Relaxed structures from a DFT study of the fcc Cu(111) / 4 atomic planes of bcc Mo(110) / fcc Cu(111) junction

They can include metastable forms and reference structures, such as a clean host or a free molecule. Learned potentials proposed many of the starting structures, and made any amorphous part.

The stack (Cu100Mo32), relaxed in r2SCAN under constraints:
132
Lattice="4.4048 0 0 0 12.6289 0 0 0 41" pbc="T T F"
Cu 1.509 0 6.5
Cu 3.712 1.263 6.5
Cu 1.509 2.526 6.5
Cu 3.712 3.789 6.5
Cu 1.509 5.052 6.5
Cu 3.712 6.314 6.5
Cu 1.509 7.577 6.5
Cu 3.712 8.84 6.5
Cu 1.509 10.103 6.5
Cu 3.712 11.366 6.5
Cu 2.969 0 8.561
Cu 0.767 1.263 8.561
Cu 2.969 2.526 8.561
Cu 0.767 3.789 8.561
Cu 2.969 5.052 8.561
Cu 0.767 6.314 8.561
Cu 2.969 7.577 8.561
Cu 0.767 8.84 8.561
Cu 2.969 10.103 8.561
Cu 0.767 11.366 8.561
Cu 2.242 1.256 10.622
Cu 0.049 2.522 10.627
Cu 2.25 3.785 10.627
Cu 0.037 5.051 10.621
Cu 2.225 6.318 10.61
Cu 0.013 7.582 10.606
Cu 2.213 8.84 10.61
Cu 0.011 10.094 10.609
Cu 2.216 11.354 10.606
Cu 0.025 12.619 10.611
Cu 3.748 1.249 12.681
Cu 1.574 2.518 12.7
Cu 3.774 3.784 12.697
Cu 1.539 5.055 12.678
Cu 3.687 6.33 12.661
Cu 1.439 7.592 12.665
Cu 3.619 8.842 12.686
Cu 1.418 10.088 12.683
Cu 3.647 11.339 12.661
Cu 1.492 12.604 12.662
Cu 3.124 5.047 14.744
Cu 0.765 6.296 14.707
Cu 2.823 7.548 14.744
Cu 0.634 11.373 14.735
Cu 2.988 12.625 14.708
Cu 0.94 1.246 14.754
Cu 3.238 2.51 14.808
Cu 1.028 3.786 14.803
Cu 0.537 8.819 14.796
Cu 2.744 10.106 14.791
Mo 4.064 0.798 17.013
Mo 1.835 2.379 17.034
Mo 4.041 3.957 17.031
Mo 1.871 5.537 17.01
Mo 4.119 7.114 17.009
Mo 1.945 8.692 17.026
Mo 4.144 10.269 17.023
Mo 1.907 11.847 17.006
Mo 1.872 0.797 19.229
Mo 4.059 2.376 19.234
Mo 1.861 3.957 19.234
Mo 4.085 5.536 19.229
Mo 1.908 7.113 19.227
Mo 4.126 8.692 19.23
Mo 1.92 10.272 19.23
Mo 4.1 11.85 19.227
Mo 4.071 0.798 21.465
Mo 1.856 2.378 21.463
Mo 4.066 3.957 21.466
Mo 1.887 5.535 21.467
Mo 4.114 7.112 21.462
Mo 1.924 8.692 21.459
Mo 4.119 10.273 21.463
Mo 1.894 11.85 21.466
Mo 1.851 0.802 23.678
Mo 4.035 2.379 23.666
Mo 1.847 3.956 23.678
Mo 4.091 5.534 23.689
Mo 1.931 7.113 23.671
Mo 4.15 8.691 23.657
Mo 1.934 10.271 23.671
Mo 4.096 11.851 23.689
Cu 3.207 1.096 25.924
Cu 1.05 2.377 25.891
Cu 3.205 3.657 25.924
Cu 0.585 7.419 25.913
Cu 2.732 8.692 25.879
Cu 0.584 9.964 25.911
Cu 0.879 4.916 25.979
Cu 2.922 6.166 25.973
Cu 2.924 11.218 25.974
Cu 0.882 12.467 25.979
Cu 0.15 1.128 28.02
Cu 2.365 2.376 28.004
Cu 0.15 3.623 28.02
Cu 2.317 4.879 28.035
Cu 0.061 6.15 28.025
Cu 2.218 7.424 28.004
Cu 0 8.691 27.991
Cu 2.217 9.957 28.003
Cu 0.06 11.231 28.024
Cu 2.316 12.502 28.036
Cu 1.565 1.122 30.086
Cu 3.768 2.377 30.083
Cu 1.565 3.633 30.087
Cu 3.762 4.895 30.087
Cu 1.546 6.161 30.078
Cu 3.735 7.428 30.068
Cu 1.526 8.692 30.066
Cu 3.734 9.956 30.068
Cu 1.545 11.223 30.077
Cu 3.761 12.489 30.087
Cu 3.012 1.114 32.133
Cu 0.809 2.377 32.133
Cu 3.012 3.64 32.133
Cu 0.809 4.903 32.133
Cu 3.012 6.166 32.133
Cu 0.809 7.428 32.133
Cu 3.012 8.691 32.133
Cu 0.809 9.954 32.133
Cu 3.012 11.217 32.133
Cu 0.809 12.48 32.133
Cu 0.067 1.114 34.194
Cu 2.269 2.377 34.194
Cu 0.067 3.64 34.194
Cu 2.269 4.903 34.194
Cu 0.067 6.166 34.194
Cu 2.269 7.428 34.194
Cu 0.067 8.691 34.194
Cu 2.269 9.954 34.194
Cu 0.067 11.217 34.194
Cu 2.269 12.48 34.194

The stack (Cu100Mo32), relaxed in r2SCAN under constraints:
132
Lattice="4.4048 0 0 0 12.6289 0 0 0 41" pbc="T T F"
Cu 1.509 0 6.5
Cu 3.712 1.263 6.5
Cu 1.509 2.526 6.5
Cu 3.712 3.789 6.5
Cu 1.509 5.052 6.5
Cu 3.712 6.314 6.5
Cu 1.509 7.577 6.5
Cu 3.712 8.84 6.5
Cu 1.509 10.103 6.5
Cu 3.712 11.366 6.5
Cu 2.969 0 8.561
Cu 0.767 1.263 8.561
Cu 2.969 2.526 8.561
Cu 0.767 3.789 8.561
Cu 2.969 5.052 8.561
Cu 0.767 6.314 8.561
Cu 2.969 7.577 8.561
Cu 0.767 8.84 8.561
Cu 2.969 10.103 8.561
Cu 0.767 11.366 8.561
Cu 2.202 1.253 10.616
Cu 0.01 2.513 10.612
Cu 2.229 3.779 10.61
Cu 0.043 5.047 10.611
Cu 2.254 6.309 10.612
Cu 0.046 7.571 10.61
Cu 2.232 8.838 10.608
Cu 0.013 10.105 10.61
Cu 2.204 11.367 10.615
Cu 4.402 12.624 10.618
Cu 3.612 1.26 12.685
Cu 1.45 2.536 12.669
Cu 3.706 3.807 12.662
Cu 1.543 5.062 12.678
Cu 3.762 6.308 12.695
Cu 1.548 7.552 12.68
Cu 3.714 8.805 12.661
Cu 1.46 10.074 12.666
Cu 3.618 11.35 12.683
Cu 1.398 12.62 12.694
Cu 4.303 2.512 14.724
Cu 2.262 3.762 14.72
Cu 2.287 8.844 14.724
Cu 4.331 10.094 14.719
Cu 1.967 1.259 14.783
Cu 0.188 5.019 14.775
Cu 2.444 6.3 14.81
Cu 0.203 7.584 14.781
Cu 1.987 11.347 14.774
Cu 4.124 12.616 14.811
Mo 3.314 1.539 17.021
Mo 1.071 3.12 17.005
Mo 3.234 4.701 17.016
Mo 1.018 6.278 17.029
Mo 3.238 7.853 17.019
Mo 1.077 9.431 17.005
Mo 3.318 11.011 17.018
Mo 1.129 12.589 17.031
Mo 1.089 1.539 19.229
Mo 3.268 3.117 19.224
Mo 1.046 4.694 19.226
Mo 3.244 6.274 19.231
Mo 1.056 7.853 19.23
Mo 3.283 9.431 19.225
Mo 1.1 11.008 19.227
Mo 3.306 12.588 19.231
Mo 3.277 1.536 21.465
Mo 1.052 3.114 21.459
Mo 3.243 4.694 21.457
Mo 1.048 6.274 21.462
Mo 3.272 7.852 21.465
Mo 1.093 9.429 21.46
Mo 3.306 11.009 21.459
Mo 1.096 12.588 21.464
Mo 1.066 1.535 23.683
Mo 3.23 3.116 23.663
Mo 1.016 4.694 23.655
Mo 3.236 6.273 23.672
Mo 1.076 7.853 23.684
Mo 3.317 9.43 23.669
Mo 1.128 11.006 23.661
Mo 3.311 12.583 23.676
Cu 0.191 3.356 25.896
Cu 2.424 4.629 25.876
Cu 0.143 5.898 25.921
Cu 1.935 9.662 25.906
Cu 4.111 10.947 25.885
Cu 1.973 12.224 25.929
Cu 4.311 0.85 25.978
Cu 2.27 2.099 25.958
Cu 2.2 7.149 25.976
Cu 4.246 8.4 25.964
Cu 2.852 0.815 28.028
Cu 0.704 2.088 28.013
Cu 2.946 3.361 27.993
Cu 0.751 4.627 27.986
Cu 2.931 5.894 28.002
Cu 0.678 7.169 28.022
Cu 2.829 8.437 28.027
Cu 0.597 9.691 28.007
Cu 2.792 10.937 27.997
Cu 0.609 12.185 28.017
Cu 1.396 0.827 30.077
Cu 3.613 2.093 30.067
Cu 1.422 3.36 30.059
Cu 3.628 4.623 30.058
Cu 1.417 5.888 30.062
Cu 3.605 7.155 30.073
Cu 1.391 8.421 30.08
Cu 3.589 9.681 30.077
Cu 1.387 10.936 30.075
Cu 3.591 12.192 30.078
Cu 4.343 0.834 32.123
Cu 2.141 2.097 32.123
Cu 4.343 3.36 32.123
Cu 2.141 4.623 32.123
Cu 4.343 5.886 32.123
Cu 2.141 7.149 32.123
Cu 4.343 8.412 32.123
Cu 2.141 9.674 32.123
Cu 4.343 10.937 32.123
Cu 2.141 12.2 32.123
Cu 2.883 0.834 34.184
Cu 0.681 2.097 34.184
Cu 2.883 3.36 34.184
Cu 0.681 4.623 34.184
Cu 2.883 5.886 34.184
Cu 0.681 7.149 34.184
Cu 2.883 8.412 34.184
Cu 0.681 9.674 34.184
Cu 2.883 10.937 34.184
Cu 0.681 12.2 34.184

The stack (Cu100Mo32), relaxed in r2SCAN under constraints:
132
Lattice="4.4048 0 0 0 12.6289 0 0 0 41" pbc="T T F"
Cu 1.509 0 6.5
Cu 3.712 1.263 6.5
Cu 1.509 2.526 6.5
Cu 3.712 3.789 6.5
Cu 1.509 5.052 6.5
Cu 3.712 6.314 6.5
Cu 1.509 7.577 6.5
Cu 3.712 8.84 6.5
Cu 1.509 10.103 6.5
Cu 3.712 11.366 6.5
Cu 2.969 0 8.561
Cu 0.767 1.263 8.561
Cu 2.969 2.526 8.561
Cu 0.767 3.789 8.561
Cu 2.969 5.052 8.561
Cu 0.767 6.314 8.561
Cu 2.969 7.577 8.561
Cu 0.767 8.84 8.561
Cu 2.969 10.103 8.561
Cu 0.767 11.366 8.561
Cu 2.25 1.258 10.61
Cu 0.032 2.525 10.608
Cu 2.217 3.792 10.611
Cu 0.004 5.053 10.616
Cu 2.203 6.31 10.62
Cu 0.003 7.567 10.617
Cu 2.216 8.828 10.612
Cu 0.03 10.094 10.61
Cu 2.249 11.362 10.611
Cu 0.054 12.624 10.612
Cu 3.754 1.238 12.677
Cu 1.514 2.493 12.66
Cu 3.664 3.763 12.668
Cu 1.418 5.038 12.686
Cu 3.606 6.307 12.697
Cu 1.417 7.577 12.686
Cu 3.662 8.853 12.669
Cu 1.513 10.123 12.661
Cu 3.753 11.377 12.679
Cu 1.565 12.622 12.694
Cu 0.083 2.53 14.72
Cu 2.125 3.78 14.723
Cu 2.121 8.831 14.722
Cu 0.081 10.081 14.721
Cu 2.409 1.272 14.775
Cu 4.19 5.034 14.782
Cu 1.931 6.306 14.814
Cu 4.187 7.578 14.781
Cu 2.408 11.338 14.778
Cu 0.253 12.62 14.809
Mo 1.053 1.567 17.018
Mo 3.298 3.145 17.005
Mo 1.134 4.724 17.021
Mo 3.349 6.303 17.033
Mo 1.128 7.881 17.021
Mo 3.288 9.462 17.005
Mo 1.046 11.042 17.018
Mo 3.236 12.62 17.03
Mo 3.274 1.566 19.23
Mo 1.097 3.143 19.227
Mo 3.32 4.721 19.23
Mo 1.123 6.301 19.233
Mo 3.311 7.881 19.231
Mo 1.084 9.458 19.226
Mo 3.265 11.036 19.229
Mo 1.058 12.615 19.232
Mo 1.081 1.563 21.466
Mo 3.308 3.14 21.463
Mo 1.122 4.72 21.46
Mo 3.322 6.301 21.463
Mo 1.1 7.879 21.466
Mo 3.278 9.456 21.463
Mo 1.059 11.035 21.459
Mo 3.264 12.614 21.462
Mo 3.282 1.56 23.687
Mo 1.123 3.138 23.675
Mo 3.348 4.717 23.66
Mo 1.138 6.296 23.669
Mo 3.305 7.877 23.686
Mo 1.058 9.457 23.677
Mo 3.237 11.034 23.662
Mo 1.043 12.611 23.671
Cu 4.205 3.488 25.921
Cu 1.933 4.758 25.879
Cu 4.176 6.032 25.902
Cu 2.398 9.793 25.924
Cu 0.253 11.071 25.883
Cu 2.42 12.355 25.907
Cu 0.102 0.987 25.965
Cu 2.146 2.237 25.975
Cu 2.104 7.287 25.963
Cu 0.064 8.537 25.976
Cu 1.522 0.939 28.03
Cu 3.672 2.208 28.026
Cu 1.423 3.484 28.009
Cu 3.608 4.755 27.996
Cu 1.416 6.023 28.004
Cu 3.658 7.298 28.021
Cu 1.509 8.569 28.032
Cu 3.752 9.825 28.019
Cu 1.567 11.071 27.999
Cu 3.759 12.315 28.01
Cu 0.036 0.964 30.083
Cu 2.221 2.231 30.082
Cu 0.007 3.493 30.077
Cu 2.205 4.751 30.073
Cu 0.005 6.008 30.075
Cu 2.217 7.268 30.08
Cu 0.031 8.533 30.083
Cu 2.25 9.801 30.082
Cu 0.057 11.065 30.08
Cu 2.254 12.326 30.081
Cu 2.972 0.959 32.131
Cu 0.77 2.222 32.131
Cu 2.972 3.484 32.131
Cu 0.77 4.747 32.131
Cu 2.972 6.01 32.131
Cu 0.77 7.273 32.131
Cu 2.972 8.536 32.131
Cu 0.77 9.799 32.131
Cu 2.972 11.062 32.131
Cu 0.77 12.325 32.131
Cu 1.512 0.959 34.192
Cu 3.714 2.222 34.192
Cu 1.512 3.484 34.192
Cu 3.714 4.747 34.192
Cu 1.512 6.01 34.192
Cu 3.714 7.273 34.192
Cu 1.512 8.536 34.192
Cu 3.714 9.799 34.192
Cu 1.512 11.062 34.192
Cu 3.714 12.325 34.192

The stack (Cu98Mo32), relaxed in r2SCAN under constraints:
130
Lattice="4.4048 0 0 0 12.6289 0 0 0 41" pbc="T T F"
Cu 1.509 0 6.5
Cu 3.712 1.263 6.5
Cu 1.509 2.526 6.5
Cu 3.712 3.789 6.5
Cu 1.509 5.052 6.5
Cu 3.712 6.314 6.5
Cu 1.509 7.577 6.5
Cu 3.712 8.84 6.5
Cu 1.509 10.103 6.5
Cu 3.712 11.366 6.5
Cu 2.969 0 8.561
Cu 0.767 1.263 8.561
Cu 2.969 2.526 8.561
Cu 0.767 3.789 8.561
Cu 2.969 5.052 8.561
Cu 0.767 6.314 8.561
Cu 2.969 7.577 8.561
Cu 0.767 8.84 8.561
Cu 2.969 10.103 8.561
Cu 0.767 11.366 8.561
Cu 0.072 0.002 10.619
Cu 2.284 1.264 10.629
Cu 0.068 2.526 10.616
Cu 2.239 3.798 10.603
Cu 0.007 5.07 10.601
Cu 2.194 6.328 10.62
Cu 4.391 7.577 10.633
Cu 2.196 8.827 10.616
Cu 0.011 10.088 10.6
Cu 2.245 11.36 10.604
Cu 3.74 3.784 12.635
Cu 1.434 5.04 12.645
Cu 1.451 10.119 12.637
Cu 3.758 11.375 12.641
Cu 3.872 1.267 12.731
Cu 1.628 2.536 12.693
Cu 3.565 6.297 12.704
Cu 1.341 7.583 12.727
Cu 3.575 8.865 12.695
Cu 1.64 12.623 12.703
Cu 2.44 1.29 14.726
Cu 0.281 2.836 14.716
Cu 2.636 4.477 14.708
Cu 0.555 6.081 14.715
Cu 2.785 7.602 14.722
Cu 0.545 9.13 14.713
Cu 2.609 10.754 14.707
Cu 0.27 12.379 14.718
Mo 0.41 1.294 16.804
Mo 2.606 2.879 16.789
Mo 0.407 4.454 16.78
Mo 2.615 6.03 16.8
Mo 0.417 7.608 16.813
Mo 2.625 9.187 16.794
Mo 0.421 10.762 16.778
Mo 2.617 12.339 16.792
Mo 2.61 1.295 19.002
Mo 0.403 2.874 18.998
Mo 2.607 4.451 18.996
Mo 0.412 6.029 19.004
Mo 2.623 7.609 19.009
Mo 0.426 9.189 19.001
Mo 2.626 10.767 18.994
Mo 0.416 12.345 18.998
Mo 0.412 1.296 21.241
Mo 2.599 2.873 21.237
Mo 0.392 4.452 21.235
Mo 2.604 6.032 21.241
Mo 0.42 7.609 21.244
Mo 2.638 9.188 21.238
Mo 0.44 10.768 21.233
Mo 2.632 12.347 21.237
Mo 2.569 4.454 23.444
Mo 0.458 9.188 23.447
Mo 2.67 10.767 23.437
Mo 2.614 1.299 23.465
Mo 0.377 2.878 23.452
Mo 0.386 6.03 23.458
Mo 2.627 7.608 23.466
Mo 0.449 12.347 23.451
Cu 3.842 1.871 25.747
Cu 1.756 3.132 25.691
Cu 3.993 4.417 25.667
Cu 1.733 5.697 25.707
Cu 1.439 8.204 25.745
Cu 3.511 9.458 25.684
Cu 1.265 10.73 25.659
Cu 3.535 11.999 25.698
Cu 1.478 0.621 25.754
Cu 3.804 6.954 25.758
Cu 3.011 0.641 27.802
Cu 0.862 1.91 27.81
Cu 3.098 3.164 27.792
Cu 0.906 4.41 27.78
Cu 3.093 5.658 27.799
Cu 0.852 6.916 27.812
Cu 2.999 8.188 27.799
Cu 0.754 9.462 27.78
Cu 2.944 10.728 27.77
Cu 0.76 11.996 27.783
Cu 2.278 9.464 29.845
Cu 0.071 10.729 29.843
Cu 2.28 11.993 29.845
Cu 0.091 0.631 29.855
Cu 2.306 1.897 29.863
Cu 0.109 3.158 29.861
Cu 2.313 4.413 29.859
Cu 0.109 5.669 29.863
Cu 2.305 6.931 29.863
Cu 0.089 8.198 29.853
Cu 1.559 0.624 31.909
Cu 3.761 1.887 31.909
Cu 1.559 3.15 31.909
Cu 3.761 4.413 31.909
Cu 1.559 5.676 31.909
Cu 3.761 6.939 31.909
Cu 1.559 8.201 31.909
Cu 3.761 9.464 31.909
Cu 1.559 10.727 31.909
Cu 3.761 11.99 31.909
Cu 3.019 0.624 33.97
Cu 0.817 1.887 33.97
Cu 3.019 3.15 33.97
Cu 0.817 4.413 33.97
Cu 3.019 5.676 33.97
Cu 0.817 6.939 33.97
Cu 3.019 8.201 33.97
Cu 0.817 9.464 33.97
Cu 3.019 10.727 33.97
Cu 0.817 11.99 33.97

The stack (Cu99Mo32), relaxed in r2SCAN under constraints:
131
Lattice="4.4048 0 0 0 12.6289 0 0 0 41" pbc="T T F"
Cu 1.509 0 6.5
Cu 3.712 1.263 6.5
Cu 1.509 2.526 6.5
Cu 3.712 3.789 6.5
Cu 1.509 5.052 6.5
Cu 3.712 6.314 6.5
Cu 1.509 7.577 6.5
Cu 3.712 8.84 6.5
Cu 1.509 10.103 6.5
Cu 3.712 11.366 6.5
Cu 2.969 0 8.561
Cu 0.767 1.263 8.561
Cu 2.969 2.526 8.561
Cu 0.767 3.789 8.561
Cu 2.969 5.052 8.561
Cu 0.767 6.314 8.561
Cu 2.969 7.577 8.561
Cu 0.767 8.84 8.561
Cu 2.969 10.103 8.561
Cu 0.767 11.366 8.561
Cu 0.009 0.002 10.602
Cu 2.214 1.276 10.603
Cu 0.023 2.544 10.614
Cu 2.238 3.801 10.624
Cu 0.036 5.056 10.615
Cu 2.227 6.32 10.608
Cu 0.03 7.582 10.613
Cu 2.233 8.833 10.625
Cu 0.024 10.089 10.619
Cu 2.217 11.356 10.608
Cu 1.485 0.005 12.628
Cu 3.674 1.309 12.641
Cu 3.676 6.317 12.644
Cu 3.698 11.331 12.644
Cu 1.474 2.582 12.685
Cu 3.691 3.85 12.728
Cu 1.491 5.088 12.702
Cu 1.458 7.546 12.7
Cu 3.671 8.789 12.724
Cu 1.488 10.056 12.686
Cu 3.648 0.009 14.683
Cu 1.722 1.267 14.722
Cu 1.174 11.38 14.718
Cu 4.151 2.56 14.775
Cu 2.113 3.902 14.79
Cu 0.081 5.376 14.773
Cu 2.858 7.288 14.765
Cu 0.806 8.745 14.783
Cu 3.159 10.085 14.769
Mo 2.538 5.547 16.848
Mo 0.351 0.791 16.943
Mo 0.342 3.947 16.929
Mo 0.363 7.105 16.853
Mo 2.561 8.7 16.932
Mo 2.562 11.852 16.943
Mo 2.547 2.368 16.953
Mo 0.363 10.276 16.953
Mo 0.34 2.378 19.147
Mo 2.537 3.962 19.118
Mo 0.34 5.538 19.088
Mo 2.557 7.111 19.091
Mo 0.365 8.688 19.123
Mo 2.572 10.271 19.149
Mo 2.554 0.8 19.155
Mo 0.364 11.849 19.154
Mo 2.533 5.54 21.34
Mo 0.347 7.114 21.347
Mo 0.359 0.803 21.383
Mo 2.542 2.383 21.373
Mo 0.327 3.962 21.353
Mo 2.569 8.689 21.362
Mo 0.379 10.268 21.372
Mo 2.578 11.85 21.38
Mo 2.569 0.803 23.601
Mo 0.326 2.387 23.582
Mo 2.505 3.968 23.554
Mo 0.308 5.541 23.553
Mo 2.542 7.116 23.574
Mo 0.381 8.691 23.58
Mo 2.608 10.271 23.573
Mo 0.4 11.851 23.586
Cu 1.634 2.802 25.829
Cu 3.922 4.07 25.776
Cu 1.699 5.348 25.786
Cu 3.79 6.609 25.845
Cu 3.492 9.11 25.847
Cu 1.209 10.379 25.802
Cu 3.423 11.663 25.815
Cu 1.323 0.299 25.873
Cu 3.684 1.55 25.888
Cu 1.432 7.857 25.88
Cu 4.332 0.271 27.938
Cu 2.18 1.538 27.93
Cu 0.031 2.813 27.907
Cu 2.26 4.082 27.886
Cu 0.053 5.347 27.89
Cu 2.22 6.618 27.911
Cu 4.368 7.891 27.93
Cu 2.121 9.152 27.927
Cu 4.301 10.402 27.91
Cu 2.101 11.648 27.919
Cu 2.904 0.29 29.988
Cu 0.714 1.555 29.979
Cu 2.932 2.822 29.967
Cu 0.739 4.087 29.961
Cu 2.939 5.349 29.962
Cu 0.725 6.614 29.969
Cu 2.913 7.881 29.981
Cu 0.701 9.144 29.986
Cu 2.9 10.403 29.984
Cu 0.698 11.658 29.986
Cu 1.46 0.304 32.03
Cu 3.662 1.567 32.03
Cu 1.46 2.829 32.03
Cu 3.662 4.092 32.03
Cu 1.46 5.355 32.03
Cu 3.662 6.618 32.03
Cu 1.46 7.881 32.03
Cu 3.662 9.144 32.03
Cu 1.46 10.407 32.03
Cu 3.662 11.67 32.03
Cu 0 0.304 34.09
Cu 2.202 1.567 34.09
Cu 0 2.829 34.09
Cu 2.202 4.092 34.09
Cu 0 5.355 34.09
Cu 2.202 6.618 34.09
Cu 0 7.881 34.09
Cu 2.202 9.144 34.09
Cu 0 10.407 34.09
Cu 2.202 11.67 34.09

One of the parted halves (Cu50Mo32), relaxed in r2SCAN with the first 20 atoms held:
82
Lattice="4.4048 0 0 0 12.6289 0 0 0 41" pbc="T T F"
Cu 1.509 0 6.5
Cu 3.712 1.263 6.5
Cu 1.509 2.526 6.5
Cu 3.712 3.789 6.5
Cu 1.509 5.052 6.5
Cu 3.712 6.314 6.5
Cu 1.509 7.577 6.5
Cu 3.712 8.84 6.5
Cu 1.509 10.103 6.5
Cu 3.712 11.366 6.5
Cu 2.969 0 8.561
Cu 0.767 1.263 8.561
Cu 2.969 2.526 8.561
Cu 0.767 3.789 8.561
Cu 2.969 5.052 8.561
Cu 0.767 6.314 8.561
Cu 2.969 7.577 8.561
Cu 0.767 8.84 8.561
Cu 2.969 10.103 8.561
Cu 0.767 11.366 8.561
Cu 2.229 1.256 10.614
Cu 0.041 2.523 10.624
Cu 2.251 3.788 10.628
Cu 0.046 5.052 10.627
Cu 2.236 6.318 10.619
Cu 0.019 7.584 10.609
Cu 2.214 8.847 10.607
Cu 0.01 10.104 10.611
Cu 2.213 11.36 10.609
Cu 0.015 12.62 10.607
Cu 3.702 1.246 12.667
Cu 1.55 2.52 12.686
Cu 3.776 3.789 12.702
Cu 1.566 5.055 12.695
Cu 3.73 6.327 12.676
Cu 1.473 7.6 12.661
Cu 3.634 8.86 12.669
Cu 1.413 10.109 12.689
Cu 3.622 11.355 12.681
Cu 1.449 12.608 12.661
Cu 2.856 0.016 14.73
Cu 0.808 1.267 14.715
Cu 0.89 6.318 14.736
Cu 2.934 7.568 14.712
Cu 3.159 2.518 14.766
Cu 1.036 3.786 14.812
Cu 3.211 5.06 14.796
Cu 0.596 8.823 14.756
Cu 2.729 10.097 14.801
Cu 0.549 11.381 14.786
Mo 4.098 0.546 17.01
Mo 1.857 2.126 17.02
Mo 4.04 3.706 17.038
Mo 1.844 5.285 17.032
Mo 4.077 6.864 17.012
Mo 1.914 8.442 17.015
Mo 4.139 10.019 17.031
Mo 1.929 11.596 17.025
Mo 1.891 0.547 19.236
Mo 4.075 2.124 19.239
Mo 1.862 3.704 19.242
Mo 4.069 5.284 19.241
Mo 1.882 6.862 19.237
Mo 4.103 8.44 19.238
Mo 1.912 10.018 19.24
Mo 4.11 11.597 19.239
Mo 4.091 0.546 21.481
Mo 1.881 2.125 21.483
Mo 4.079 3.703 21.485
Mo 1.878 5.282 21.484
Mo 4.087 6.861 21.482
Mo 1.893 8.44 21.482
Mo 4.1 10.019 21.483
Mo 1.896 11.597 21.482
Mo 1.888 0.546 23.628
Mo 4.083 2.124 23.628
Mo 1.876 3.703 23.629
Mo 4.081 5.283 23.629
Mo 1.885 6.861 23.628
Mo 4.095 8.439 23.627
Mo 1.898 10.018 23.628
Mo 4.098 11.597 23.628

One of the parted halves (Cu50), relaxed in r2SCAN with the first 20 atoms held:
50
Lattice="4.4048 0 0 0 12.6289 0 0 0 41" pbc="T T F"
Cu 3.012 1.114 32.133
Cu 0.809 2.377 32.133
Cu 3.012 3.64 32.133
Cu 0.809 4.903 32.133
Cu 3.012 6.166 32.133
Cu 0.809 7.428 32.133
Cu 3.012 8.691 32.133
Cu 0.809 9.954 32.133
Cu 3.012 11.217 32.133
Cu 0.809 12.48 32.133
Cu 0.067 1.114 34.194
Cu 2.269 2.377 34.194
Cu 0.067 3.64 34.194
Cu 2.269 4.903 34.194
Cu 0.067 6.166 34.194
Cu 2.269 7.428 34.194
Cu 0.067 8.691 34.194
Cu 2.269 9.954 34.194
Cu 0.067 11.217 34.194
Cu 2.269 12.48 34.194
Cu 3.033 1.103 25.993
Cu 0.831 2.367 25.991
Cu 3.033 3.63 25.991
Cu 0.83 4.893 25.992
Cu 3.032 6.156 25.991
Cu 0.829 7.419 25.992
Cu 3.032 8.682 25.992
Cu 0.83 9.944 25.992
Cu 3.032 11.207 25.993
Cu 0.83 12.47 25.993
Cu 0.09 1.107 28.027
Cu 2.292 2.37 28.027
Cu 0.09 3.633 28.027
Cu 2.292 4.895 28.027
Cu 0.089 6.159 28.027
Cu 2.291 7.421 28.027
Cu 0.089 8.685 28.027
Cu 2.292 9.947 28.028
Cu 0.09 11.21 28.028
Cu 2.292 12.473 28.028
Cu 1.55 1.111 30.081
Cu 3.753 2.374 30.081
Cu 1.55 3.636 30.08
Cu 3.753 4.899 30.081
Cu 1.55 6.162 30.08
Cu 3.752 7.425 30.08
Cu 1.55 8.688 30.081
Cu 3.753 9.951 30.081
Cu 1.55 11.214 30.081
Cu 3.753 12.477 30.081
